Relaxed surfaces of TcCa6Zr7B14O42 (R-3)

Miller indices refer to the conventional cell with roughly a = 13.1 Å, c = 16.1 Å. A slab's termination, or an adsorbate's site, needn't be the most stable one. Unless it was free, the lattice is the bulk crystal's, which may come from another functional.

A (12-32) slab (28 B, 12 Ca, 84 O, 2 Tc and 14 Zr atoms, net moment 10 μB), relaxed in r2SCAN with the first 76 atoms held:
140
Lattice="13.125 0 0 0.0587 16.0147 0 0 0 24.7081" pbc="T T F"
Ca 1.919 0.775 9.217
Zr 11.3 1.924 9.217
Zr 3.801 4.209 9.213
Tc 0.059 5.354 9.215
Ca 5.69 7.64 9.219
Zr 7.576 11.072 9.213
Ca 3.832 12.221 9.218
Zr 0.088 13.361 9.215
Ca 9.469 14.502 9.213
Zr 5.725 15.651 9.217
O 9.371 1.749 10.039
O 1.874 4.03 10.039
O 7.515 6.323 10.038
O 13.144 8.619 10.041
O 5.652 10.897 10.038
O 11.288 13.182 10.039
O 3.801 15.477 10.043
O 5.922 1.54 10.068
O 11.559 3.825 10.081
O 4.059 6.109 10.071
O 9.7 8.399 10.076
O 2.207 10.683 10.074
O 7.84 12.974 10.073
O 0.348 15.26 10.078
O 12.176 1.092 10.936
O 4.68 3.38 10.935
O 10.308 5.667 10.941
O 2.817 7.951 10.932
O 8.456 10.244 10.932
O 0.968 12.529 10.932
O 6.605 14.816 10.937
B 9.043 1.002 11.146
B 5.135 2.087 11.052
B 10.762 4.376 11.062
B 7.184 5.583 11.15
B 3.264 6.656 11.052
B 12.813 7.876 11.148
B 8.905 8.949 11.056
B 1.415 11.233 11.056
B 7.051 13.517 11.06
B 12.679 15.81 11.059
B 1.545 3.291 11.156
B 5.324 10.16 11.153
B 10.959 12.444 11.153
B 3.474 14.737 11.156
O 2 1.998 11.273
O 7.63 4.286 11.272
O 0.134 6.576 11.272
O 5.771 8.864 11.276
O 11.408 11.149 11.276
O 3.922 13.441 11.276
O 9.556 15.725 11.267
O 8.246 1.553 12.128
O 0.758 3.838 12.141
O 6.391 6.133 12.13
O 12.023 8.419 12.135
O 4.532 10.709 12.134
O 10.163 12.993 12.132
O 2.68 15.284 12.137
O 4.806 1.348 12.169
O 10.434 3.629 12.17
O 2.937 5.916 12.165
O 8.575 8.21 12.169
O 1.087 10.495 12.17
O 6.72 12.773 12.167
O 12.349 15.07 12.171
Tc 6.621 0.024 12.993
Zr 2.879 1.169 12.995
Zr 8.505 3.454 12.991
Ca 4.761 4.603 12.991
Zr 1.014 5.741 12.991
Ca 10.395 6.89 12.996
Zr 6.651 8.031 12.993
Ca 2.906 9.172 12.99
Zr 12.287 10.321 12.995
Ca 1.049 13.752 12.99
O 5.211 0.919 7.696
O 10.791 3.165 7.688
O 3.329 5.463 7.68
O 8.987 7.799 7.655
O 1.476 10.081 7.653
O 7.11 12.35 7.701
O 12.757 14.64 7.7
B 4.696 2.135 8.005
B 10.308 4.39 7.975
B 2.811 6.666 7.995
B 8.467 9.011 7.988
B 0.966 11.3 7.99
B 6.606 13.575 8.005
B 12.249 15.862 8.009
O 11.053 5.573 8.138
O 3.51 7.872 8.123
O 9.185 10.201 8.149
O 12.915 1.034 8.169
O 5.413 3.333 8.158
O 1.697 12.479 8.155
O 7.334 14.76 8.165
O 8.969 4.59 8.323
O 10.857 0.003 8.383
O 3.365 2.286 8.389
O 1.471 6.814 8.398
O 7.138 9.146 8.373
O 12.763 11.44 8.377
O 5.272 13.737 8.374
Zr 9.439 6.492 9.123
Zr 1.912 8.788 9.131
Ca 7.503 3.104 9.224
Ca 11.267 9.972 9.236
Ca 12.302 2.274 12.984
Ca 8.596 11.42 12.972
Zr 4.827 12.604 13.077
Zr 10.425 14.901 13.086
O 3.314 3.091 13.819
O 8.948 5.375 13.825
O 1.467 7.656 13.835
O 7.101 9.952 13.832
O 12.726 12.246 13.835
O 5.268 14.578 13.811
O 10.836 0.787 13.885
O 6.89 4.344 14.039
O 12.529 6.633 14.043
O 1.267 2.045 14.05
O 5.042 8.914 14.053
O 10.678 11.192 14.059
O 3.229 13.521 14.085
O 8.811 15.82 14.07
B 9.496 0.988 14.233
B 1.984 3.243 14.203
B 7.615 5.53 14.2
B 0.133 7.818 14.204
B 5.772 10.093 14.218
B 11.397 12.381 14.221
B 3.927 14.726 14.213
O 9.014 2.213 14.52
O 1.47 4.46 14.513
O 7.107 6.753 14.509
O 12.754 9.043 14.508
O 3.41 15.929 14.529
O 5.263 11.312 14.555
O 10.877 13.594 14.554

A (12-32) slab with CO added as an adsorbate (28 B, 1 C, 12 Ca, 85 O, 2 Tc and 14 Zr atoms, net moment 6 μB), relaxed in r2SCAN with the first 28 atoms held:
142
Lattice="13.125 0 0 0.0587 16.0147 0 0 0 24.7081" pbc="T T F"
O 5.211 0.919 7.696
O 10.791 3.165 7.688
O 3.329 5.463 7.679
O 8.987 7.799 7.654
O 1.476 10.081 7.653
O 7.11 12.35 7.701
O 12.757 14.64 7.7
B 4.696 2.135 8.005
B 10.308 4.39 7.975
B 2.811 6.666 7.995
B 8.467 9.011 7.987
B 0.966 11.3 7.99
B 6.606 13.575 8.004
B 12.249 15.862 8.008
O 11.053 5.573 8.138
O 3.51 7.872 8.123
O 9.185 10.201 8.149
O 12.915 1.034 8.169
O 5.413 3.333 8.158
O 1.697 12.479 8.155
O 7.334 14.76 8.165
O 8.969 4.59 8.323
O 10.857 0.003 8.383
O 3.365 2.286 8.389
O 1.471 6.814 8.398
O 7.138 9.146 8.373
O 12.763 11.44 8.376
O 5.272 13.737 8.374
Zr 3.76 4.194 9.149
Zr 9.398 6.496 9.112
Zr 1.893 8.786 9.11
Zr 11.262 1.915 9.167
Zr 7.548 11.082 9.154
Zr 0.063 13.36 9.152
Zr 5.724 15.659 9.167
Ca 7.433 3.215 9.303
Tc 13.038 5.478 9.267
Ca 1.802 0.892 9.353
Ca 5.561 7.775 9.365
Ca 11.201 10.055 9.35
Ca 3.717 12.358 9.372
Ca 9.354 14.614 9.356
O 7.428 6.319 9.85
O 13.058 8.645 9.849
O 11.205 13.194 9.849
O 9.26 1.823 9.947
O 1.771 4.078 9.873
O 5.564 10.923 9.856
O 3.737 15.526 9.891
O 6.029 1.486 10.155
O 7.874 12.905 10.247
O 11.59 3.714 10.256
O 4.137 5.983 10.263
O 9.747 8.273 10.259
O 2.262 10.553 10.255
O 0.403 15.145 10.269
O 12.247 1.088 10.932
O 4.702 3.33 10.921
O 10.293 5.631 10.901
O 2.901 7.955 10.865
O 8.562 10.266 10.898
O 1.09 12.549 10.905
B 12.729 8.025 11.043
O 6.749 14.921 10.974
B 8.923 1.127 11.093
B 5.214 2.065 11.076
B 1.439 3.456 11.066
B 10.748 4.356 11.135
B 7.097 5.734 11.063
B 3.321 6.674 11.126
B 8.97 8.975 11.146
B 5.251 10.346 11.074
B 1.493 11.257 11.149
B 10.899 12.588 11.054
B 3.411 14.919 11.088
B 7.148 13.62 11.177
B 12.732 15.815 11.162
O 1.886 2.174 11.288
O 7.458 4.428 11.315
O 13.126 6.726 11.272
O 5.665 9.059 11.328
O 11.363 11.32 11.307
O 3.85 13.638 11.33
O 9.521 15.9 11.286
O 6.335 6.458 11.946
O 11.961 8.714 11.946
O 10.084 13.255 11.929
O 8.048 1.719 12.004
O 0.647 4.112 11.971
O 4.474 11.052 11.957
O 2.589 15.581 11.968
O 4.907 1.361 12.236
O 10.405 3.704 12.308
O 2.988 6.081 12.331
O 8.645 8.391 12.359
O 1.177 10.675 12.367
O 6.84 12.957 12.359
O 12.401 15.187 12.354
Ca 4.871 4.688 12.813
Ca 10.482 6.94 12.822
Ca 3.021 9.239 12.826
Ca 12.314 2.356 12.892
Ca 8.655 11.524 12.874
Ca 1.197 13.808 12.883
Zr 2.9 1.376 13.037
Zr 10.407 15.032 13.045
Tc 6.662 0.393 13.093
Zr 8.431 3.589 13.099
Zr 1.012 5.91 13.053
Zr 6.668 8.233 13.092
Zr 12.318 10.495 13.081
Zr 4.896 12.84 13.056
O 5.362 14.891 13.716
O 3.295 3.317 13.754
O 8.916 5.543 13.8
O 1.421 7.87 13.782
O 7.074 10.176 13.84
O 12.702 12.457 13.843
O 10.772 0.903 13.888
O 8.706 15.98 13.93
O 1.264 2.233 14.04
O 12.506 6.8 14.029
O 10.674 11.359 14.049
O 6.849 4.549 14.067
O 5.023 9.131 14.06
O 3.35 13.795 14.078
B 9.437 1.108 14.195
B 1.972 3.428 14.177
B 7.6 5.715 14.204
B 0.098 7.988 14.185
B 5.742 10.316 14.213
B 11.366 12.56 14.212
B 4.041 14.997 14.181
O 3.406 0.153 14.516
O 8.976 2.33 14.533
O 1.418 4.617 14.517
O 7.079 6.925 14.531
O 12.672 9.177 14.532
O 5.203 11.521 14.523
O 10.767 13.736 14.522
C 6.326 1.342 14.607
O 6.026 1.885 15.587

A (12-32) slab with H2O added as an adsorbate (28 B, 12 Ca, 2 H, 85 O, 2 Tc and 14 Zr atoms, net moment 10 μB), relaxed in r2SCAN with the first 28 atoms held:
143
Lattice="13.125 0 0 0.0587 16.0147 0 0 0 24.7081" pbc="T T F"
O 5.211 0.919 7.696
O 10.791 3.165 7.688
O 3.329 5.463 7.679
O 8.987 7.799 7.654
O 1.476 10.081 7.653
O 7.11 12.35 7.701
O 12.757 14.64 7.7
B 4.696 2.135 8.005
B 10.308 4.39 7.975
B 2.811 6.666 7.995
B 8.467 9.011 7.987
B 0.966 11.3 7.99
B 6.606 13.575 8.004
B 12.249 15.862 8.008
O 11.053 5.573 8.138
O 3.51 7.872 8.123
O 9.185 10.201 8.149
O 12.915 1.034 8.169
O 5.413 3.333 8.158
O 1.697 12.479 8.155
O 7.334 14.76 8.165
O 8.969 4.59 8.323
O 10.857 0.003 8.383
O 3.365 2.286 8.389
O 1.471 6.814 8.398
O 7.138 9.146 8.373
O 12.763 11.44 8.376
O 5.272 13.737 8.374
Zr 9.395 6.494 9.108
Zr 1.893 8.788 9.11
Zr 7.542 11.07 9.148
Zr 11.275 1.921 9.153
Zr 3.771 4.199 9.159
Zr 0.055 13.358 9.152
Zr 5.7 15.658 9.156
Tc 13.046 5.48 9.259
Ca 1.799 0.909 9.382
Ca 7.427 3.202 9.36
Ca 5.553 7.778 9.357
Ca 11.194 10.067 9.366
Ca 3.709 12.353 9.365
Ca 9.348 14.642 9.383
O 13.052 8.65 9.841
O 9.284 1.787 9.874
O 1.778 4.061 9.884
O 7.42 6.351 9.855
O 5.556 10.914 9.869
O 11.197 13.211 9.866
O 3.719 15.505 9.875
O 11.605 3.724 10.249
O 4.139 6.016 10.227
O 2.254 10.559 10.245
O 5.972 1.442 10.256
O 9.744 8.274 10.26
O 7.886 12.861 10.275
O 0.395 15.135 10.295
O 12.267 1.108 10.918
O 4.746 3.394 10.927
O 10.319 5.654 10.881
O 2.899 7.971 10.864
O 8.544 10.254 10.896
O 1.054 12.529 10.904
O 6.706 14.846 10.934
B 12.72 8.039 11.036
B 8.978 1.184 11.081
B 1.453 3.458 11.087
B 10.799 4.394 11.137
B 7.112 5.758 11.07
B 3.296 6.672 11.088
B 8.961 8.969 11.145
B 5.239 10.328 11.081
B 1.476 11.242 11.145
B 10.88 12.622 11.078
B 3.4 14.909 11.083
B 5.188 2.114 11.159
B 7.108 13.549 11.17
B 12.733 15.836 11.172
O 1.909 2.183 11.334
O 7.533 4.474 11.317
O 13.105 6.737 11.274
O 5.673 9.048 11.338
O 11.311 11.34 11.329
O 3.826 13.624 11.328
O 9.508 15.93 11.323
O 11.955 8.737 11.935
O 8.178 1.858 11.969
O 0.643 4.112 11.978
O 6.342 6.455 11.968
O 4.442 11.011 11.964
O 10.086 13.31 11.958
O 2.603 15.591 11.966
O 2.907 6.036 12.245
O 4.867 1.496 12.361
O 10.499 3.794 12.351
O 8.641 8.388 12.362
O 1.162 10.649 12.357
O 6.77 12.931 12.362
O 12.404 15.25 12.385
Ca 10.5 6.96 12.798
Ca 3.018 9.208 12.845
Ca 1.151 13.826 12.845
Tc 6.709 0.087 12.944
Ca 12.342 2.369 12.883
Ca 4.835 4.725 12.939
Ca 8.65 11.534 12.851
Zr 0.989 5.905 13.042
Zr 2.887 1.367 13.096
Zr 8.51 3.652 13.082
Zr 6.67 8.225 13.089
Zr 12.304 10.507 13.083
Zr 4.803 12.787 13.086
Zr 10.422 15.089 13.097
O 8.934 5.621 13.814
O 1.43 7.85 13.817
O 7.079 10.176 13.84
O 12.696 12.463 13.83
O 5.211 14.755 13.82
O 10.769 1.007 13.88
O 3.288 3.291 13.859
O 12.493 6.815 14.031
O 8.76 16.001 14.049
O 1.235 2.254 14.08
O 6.907 4.548 14.08
O 5.039 9.112 14.083
O 10.66 11.386 14.063
O 3.176 13.689 14.069
B 9.436 1.166 14.23
B 1.959 3.435 14.23
B 7.617 5.735 14.224
B 0.1 7.991 14.194
B 5.752 10.302 14.228
B 11.366 12.578 14.216
B 3.878 14.883 14.216
O 1.424 4.646 14.544
O 12.684 9.189 14.529
O 10.797 13.766 14.545
O 3.266 0.054 14.552
O 8.902 2.364 14.555
O 7.052 6.925 14.583
O 5.191 11.493 14.553
O 4.373 6.129 14.803
H 5.136 6.489 15.28
H 3.637 6.034 15.415

A (12-32) slab with H2O added as an adsorbate (28 B, 12 Ca, 2 H, 85 O, 2 Tc and 14 Zr atoms, net moment 10 μB), relaxed in r2SCAN with the first 28 atoms held:
143
Lattice="13.125 0 0 0.0587 16.0147 0 0 0 24.7081" pbc="T T F"
O 5.211 0.919 7.696
O 10.791 3.165 7.688
O 3.329 5.463 7.679
O 8.987 7.799 7.654
O 1.476 10.081 7.653
O 7.11 12.35 7.701
O 12.757 14.64 7.7
B 4.696 2.135 8.005
B 10.308 4.39 7.975
B 2.811 6.666 7.995
B 8.467 9.011 7.987
B 0.966 11.3 7.99
B 6.606 13.575 8.004
B 12.249 15.862 8.008
O 11.053 5.573 8.138
O 3.51 7.872 8.123
O 9.185 10.201 8.149
O 12.915 1.034 8.169
O 5.413 3.333 8.158
O 1.697 12.479 8.155
O 7.334 14.76 8.165
O 8.969 4.59 8.323
O 10.857 0.003 8.383
O 3.365 2.286 8.389
O 1.471 6.814 8.398
O 7.138 9.146 8.373
O 12.763 11.44 8.376
O 5.272 13.737 8.374
Zr 9.406 6.498 9.105
Zr 1.89 8.787 9.11
Zr 7.543 11.07 9.148
Zr 11.284 1.923 9.161
Zr 3.764 4.195 9.152
Zr 0.055 13.362 9.154
Zr 5.697 15.654 9.154
Ca 7.434 3.189 9.332
Tc 13.052 5.481 9.274
Ca 1.792 0.918 9.401
Ca 5.557 7.776 9.354
Ca 11.197 10.063 9.361
Ca 3.706 12.358 9.37
Ca 9.353 14.632 9.376
O 7.427 6.355 9.84
O 9.291 1.789 9.88
O 1.784 4.056 9.894
O 13.056 8.642 9.859
O 5.553 10.92 9.853
O 11.198 13.204 9.866
O 3.716 15.51 9.88
O 5.976 1.435 10.244
O 11.646 3.758 10.22
O 2.246 10.556 10.249
O 4.124 5.993 10.263
O 9.755 8.278 10.253
O 7.882 12.858 10.277
O 0.391 15.145 10.297
O 12.273 1.128 10.932
O 4.743 3.377 10.911
O 10.332 5.661 10.881
O 2.895 7.965 10.866
O 8.544 10.249 10.899
O 1.059 12.537 10.902
O 6.694 14.839 10.934
B 7.104 5.76 11.046
B 8.971 1.169 11.075
B 1.475 3.464 11.108
B 10.787 4.381 11.095
B 3.319 6.686 11.13
B 12.732 8.033 11.059
B 8.972 8.965 11.144
B 5.24 10.33 11.065
B 1.471 11.248 11.146
B 10.881 12.611 11.076
B 3.399 14.92 11.091
B 5.199 2.102 11.15
B 7.1 13.544 11.17
B 12.729 15.852 11.177
O 7.493 4.465 11.294
O 13.14 6.739 11.306
O 5.677 9.052 11.32
O 11.318 11.33 11.325
O 3.817 13.631 11.334
O 9.505 15.918 11.317
O 1.931 2.189 11.351
O 6.331 6.463 11.938
O 4.44 11.016 11.945
O 8.143 1.823 11.956
O 0.7 4.136 12.014
O 11.956 8.721 11.957
O 10.083 13.294 11.956
O 2.613 15.609 11.977
O 10.413 3.714 12.241
O 2.997 6.106 12.347
O 4.895 1.506 12.366
O 8.659 8.378 12.36
O 1.153 10.659 12.358
O 6.76 12.924 12.362
O 12.393 15.245 12.38
Ca 4.883 4.697 12.819
Ca 10.511 6.935 12.819
Ca 3.013 9.232 12.83
Ca 1.142 13.837 12.844
Ca 8.639 11.528 12.854
Tc 6.71 0.066 12.951
Ca 12.324 2.424 12.991
Zr 8.483 3.614 13.046
Zr 2.913 1.385 13.105
Zr 1.026 5.929 13.073
Zr 6.678 8.223 13.083
Zr 12.298 10.507 13.087
Zr 4.791 12.783 13.086
Zr 10.419 15.081 13.093
O 3.329 3.35 13.831
O 8.964 5.547 13.839
O 1.429 7.889 13.811
O 7.055 10.175 13.838
O 12.685 12.466 13.827
O 5.215 14.742 13.828
O 10.769 0.978 13.893
O 6.881 4.55 14.04
O 1.304 2.275 14.112
O 12.522 6.817 14.071
O 5.022 9.087 14.056
O 10.652 11.38 14.061
O 3.169 13.699 14.069
O 8.753 15.996 14.052
B 9.44 1.153 14.234
B 2.011 3.466 14.243
B 7.632 5.711 14.206
B 0.106 8.011 14.211
B 5.722 10.282 14.217
B 11.354 12.576 14.215
B 3.882 14.884 14.221
O 8.917 2.363 14.545
O 7.104 6.919 14.526
O 12.671 9.198 14.547
O 5.147 11.467 14.542
O 10.78 13.759 14.546
O 3.287 0.064 14.557
O 1.454 4.663 14.592
O 11.942 3.864 14.817
H 12.71 4.288 15.23
H 11.151 4.095 15.31

A (12-32) slab with H2O added as an adsorbate (28 B, 12 Ca, 2 H, 85 O, 2 Tc and 14 Zr atoms, net moment 10 μB), relaxed in r2SCAN with the first 28 atoms held:
143
Lattice="13.125 0 0 0.0587 16.0147 0 0 0 24.7081" pbc="T T F"
O 5.211 0.919 7.696
O 10.791 3.165 7.688
O 3.329 5.463 7.679
O 8.987 7.799 7.654
O 1.476 10.081 7.653
O 7.11 12.35 7.701
O 12.757 14.64 7.7
B 4.696 2.135 8.005
B 10.308 4.39 7.975
B 2.811 6.666 7.995
B 8.467 9.011 7.987
B 0.966 11.3 7.99
B 6.606 13.575 8.004
B 12.249 15.862 8.008
O 11.053 5.573 8.138
O 3.51 7.872 8.123
O 9.185 10.201 8.149
O 12.915 1.034 8.169
O 5.413 3.333 8.158
O 1.697 12.479 8.155
O 7.334 14.76 8.165
O 8.969 4.59 8.323
O 10.857 0.003 8.383
O 3.365 2.286 8.389
O 1.471 6.814 8.398
O 7.138 9.146 8.373
O 12.763 11.44 8.376
O 5.272 13.737 8.374
Zr 9.406 6.498 9.105
Zr 1.891 8.787 9.11
Zr 7.542 11.07 9.148
Zr 11.284 1.923 9.161
Zr 3.764 4.195 9.153
Zr 0.054 13.362 9.154
Zr 5.696 15.654 9.154
Ca 7.434 3.19 9.335
Tc 13.051 5.481 9.272
Ca 1.792 0.917 9.402
Ca 5.557 7.776 9.355
Ca 11.197 10.062 9.36
Ca 3.706 12.358 9.37
Ca 9.352 14.632 9.375
O 7.427 6.355 9.84
O 9.291 1.789 9.877
O 1.783 4.058 9.894
O 13.056 8.641 9.856
O 5.552 10.92 9.852
O 11.197 13.203 9.864
O 3.715 15.509 9.878
O 5.976 1.434 10.243
O 11.645 3.758 10.221
O 2.244 10.556 10.249
O 4.125 5.993 10.263
O 9.752 8.278 10.255
O 7.878 12.859 10.277
O 0.387 15.145 10.299
O 12.273 1.13 10.933
O 4.745 3.377 10.911
O 10.333 5.662 10.881
O 2.896 7.966 10.866
O 8.545 10.252 10.897
O 1.057 12.537 10.902
O 6.69 14.839 10.934
B 7.104 5.761 11.047
B 8.971 1.17 11.072
B 5.199 2.101 11.15
B 1.474 3.464 11.107
B 10.79 4.382 11.097
B 3.32 6.687 11.13
B 12.733 8.033 11.056
B 8.97 8.968 11.144
B 5.239 10.33 11.064
B 1.469 11.248 11.146
B 10.879 12.61 11.074
B 3.398 14.92 11.089
B 7.096 13.544 11.17
B 12.726 15.853 11.178
O 1.932 2.19 11.349
O 7.494 4.467 11.297
O 13.143 6.74 11.304
O 5.678 9.054 11.32
O 11.318 11.33 11.323
O 3.815 13.631 11.333
O 9.503 15.918 11.313
O 6.331 6.465 11.938
O 4.439 11.016 11.943
O 8.145 1.828 11.952
O 0.699 4.136 12.014
O 11.957 8.722 11.953
O 10.08 13.293 11.953
O 2.611 15.609 11.975
O 10.419 3.72 12.248
O 2.996 6.107 12.346
O 4.894 1.504 12.365
O 8.657 8.384 12.36
O 1.152 10.66 12.358
O 6.756 12.924 12.362
O 12.389 15.247 12.381
Ca 4.886 4.698 12.819
Ca 10.507 6.944 12.812
Ca 3.011 9.233 12.83
Ca 1.139 13.838 12.843
Ca 8.635 11.529 12.855
Tc 6.705 0.064 12.95
Ca 12.317 2.422 13.001
Zr 8.485 3.615 13.049
Zr 2.912 1.385 13.103
Zr 1.026 5.929 13.07
Zr 6.676 8.225 13.084
Zr 12.296 10.507 13.086
Zr 4.787 12.783 13.086
Zr 10.414 15.079 13.09
O 3.333 3.35 13.829
O 8.968 5.55 13.842
O 1.425 7.889 13.809
O 7.051 10.177 13.839
O 12.682 12.465 13.826
O 5.21 14.741 13.83
O 10.755 0.976 13.891
O 6.885 4.554 14.041
O 8.743 15.987 14.047
O 1.306 2.278 14.112
O 12.519 6.814 14.067
O 5.019 9.086 14.056
O 10.649 11.379 14.059
O 3.163 13.697 14.068
B 9.425 1.147 14.232
B 2.017 3.466 14.243
B 7.636 5.714 14.207
B 0.102 8.009 14.208
B 5.718 10.282 14.217
B 11.351 12.575 14.213
B 3.876 14.883 14.22
O 8.896 2.353 14.543
O 7.106 6.922 14.527
O 12.665 9.196 14.544
O 5.14 11.466 14.542
O 10.776 13.758 14.543
O 3.282 0.063 14.555
O 1.46 4.664 14.595
O 11.986 3.861 14.842
H 12.801 4.271 15.18
H 11.232 4.254 15.287

A (12-32) slab (28 B, 12 Ca, 84 O, 2 Tc and 14 Zr atoms, net moment 10 μB), relaxed in r2SCAN with the first 28 atoms held:
140
Lattice="13.125 0 0 0.0587 16.0147 0 0 0 24.7081" pbc="T T F"
O 5.211 0.919 7.696
O 10.791 3.165 7.688
O 3.329 5.463 7.679
O 8.987 7.799 7.654
O 1.476 10.081 7.653
O 7.11 12.35 7.701
O 12.757 14.64 7.7
B 4.696 2.135 8.005
B 10.308 4.39 7.975
B 2.811 6.666 7.995
B 8.467 9.011 7.987
B 0.966 11.3 7.99
B 6.606 13.575 8.004
B 12.249 15.862 8.008
O 11.053 5.573 8.138
O 3.51 7.872 8.123
O 9.185 10.201 8.149
O 12.915 1.034 8.169
O 5.413 3.333 8.158
O 1.697 12.479 8.155
O 7.334 14.76 8.165
O 8.969 4.59 8.323
O 10.857 0.003 8.383
O 3.365 2.286 8.389
O 1.471 6.814 8.398
O 7.138 9.146 8.373
O 12.763 11.44 8.376
O 5.272 13.737 8.374
Zr 9.4 6.497 9.107
Zr 1.888 8.786 9.11
Zr 7.54 11.069 9.148
Zr 11.277 1.922 9.155
Zr 3.766 4.198 9.152
Zr 0.053 13.358 9.152
Zr 5.7 15.656 9.155
Ca 7.433 3.197 9.347
Tc 13.047 5.483 9.272
Ca 1.797 0.912 9.387
Ca 5.555 7.769 9.355
Ca 11.192 10.062 9.366
Ca 3.707 12.354 9.369
Ca 9.349 14.636 9.381
O 7.423 6.345 9.84
O 13.049 8.643 9.844
O 9.288 1.79 9.875
O 1.779 4.061 9.877
O 5.552 10.92 9.855
O 11.196 13.21 9.868
O 3.719 15.512 9.878
O 2.242 10.555 10.249
O 5.982 1.436 10.251
O 11.609 3.728 10.256
O 4.113 5.995 10.26
O 9.737 8.277 10.257
O 7.884 12.861 10.274
O 0.399 15.139 10.291
O 12.274 1.113 10.921
O 4.75 3.382 10.913
O 10.324 5.661 10.885
O 2.882 7.963 10.87
O 8.535 10.254 10.9
O 1.052 12.534 10.903
O 6.7 14.843 10.935
B 12.722 8.032 11.043
B 8.977 1.18 11.079
B 1.464 3.466 11.086
B 10.798 4.399 11.14
B 7.106 5.755 11.053
B 3.309 6.684 11.132
B 8.954 8.967 11.146
B 5.231 10.329 11.064
B 1.464 11.245 11.145
B 10.875 12.619 11.077
B 3.397 14.918 11.085
B 5.2 2.104 11.153
B 7.103 13.546 11.169
B 12.737 15.839 11.171
O 1.918 2.19 11.334
O 7.518 4.468 11.308
O 13.129 6.738 11.284
O 5.66 9.048 11.316
O 11.303 11.336 11.325
O 3.814 13.63 11.328
O 9.507 15.927 11.318
O 6.32 6.453 11.936
O 11.947 8.726 11.937
O 4.434 11.018 11.944
O 8.174 1.852 11.967
O 0.673 4.134 11.982
O 10.081 13.307 11.958
O 2.606 15.605 11.969
O 2.989 6.101 12.347
O 4.886 1.505 12.365
O 10.491 3.797 12.351
O 8.634 8.383 12.361
O 1.143 10.654 12.356
O 6.762 12.925 12.359
O 12.405 15.246 12.38
Ca 4.863 4.688 12.842
Ca 10.483 6.95 12.825
Ca 2.994 9.227 12.836
Ca 12.351 2.388 12.886
Ca 8.632 11.527 12.86
Ca 1.148 13.827 12.85
Tc 6.718 0.076 12.951
Zr 2.9 1.377 13.096
Zr 8.501 3.644 13.08
Zr 1.008 5.926 13.07
Zr 6.653 8.222 13.082
Zr 12.286 10.504 13.082
Zr 4.793 12.785 13.081
Zr 10.426 15.088 13.093
O 3.293 3.329 13.833
O 8.907 5.599 13.821
O 1.402 7.884 13.812
O 7.044 10.171 13.838
O 12.688 12.459 13.827
O 5.217 14.75 13.817
O 10.776 1.012 13.868
O 12.49 6.808 14.038
O 8.769 16.002 14.049
O 1.256 2.255 14.076
O 6.865 4.535 14.053
O 5.003 9.098 14.051
O 10.647 11.39 14.059
O 3.174 13.702 14.066
B 9.445 1.168 14.225
B 1.963 3.449 14.222
B 7.58 5.721 14.208
B 0.074 7.999 14.198
B 5.713 10.287 14.216
B 11.358 12.58 14.214
B 3.885 14.889 14.215
O 3.286 0.066 14.55
O 1.402 4.641 14.542
O 7.018 6.912 14.536
O 12.635 9.186 14.534
O 5.146 11.476 14.541
O 10.795 13.769 14.543
O 8.908 2.364 14.551
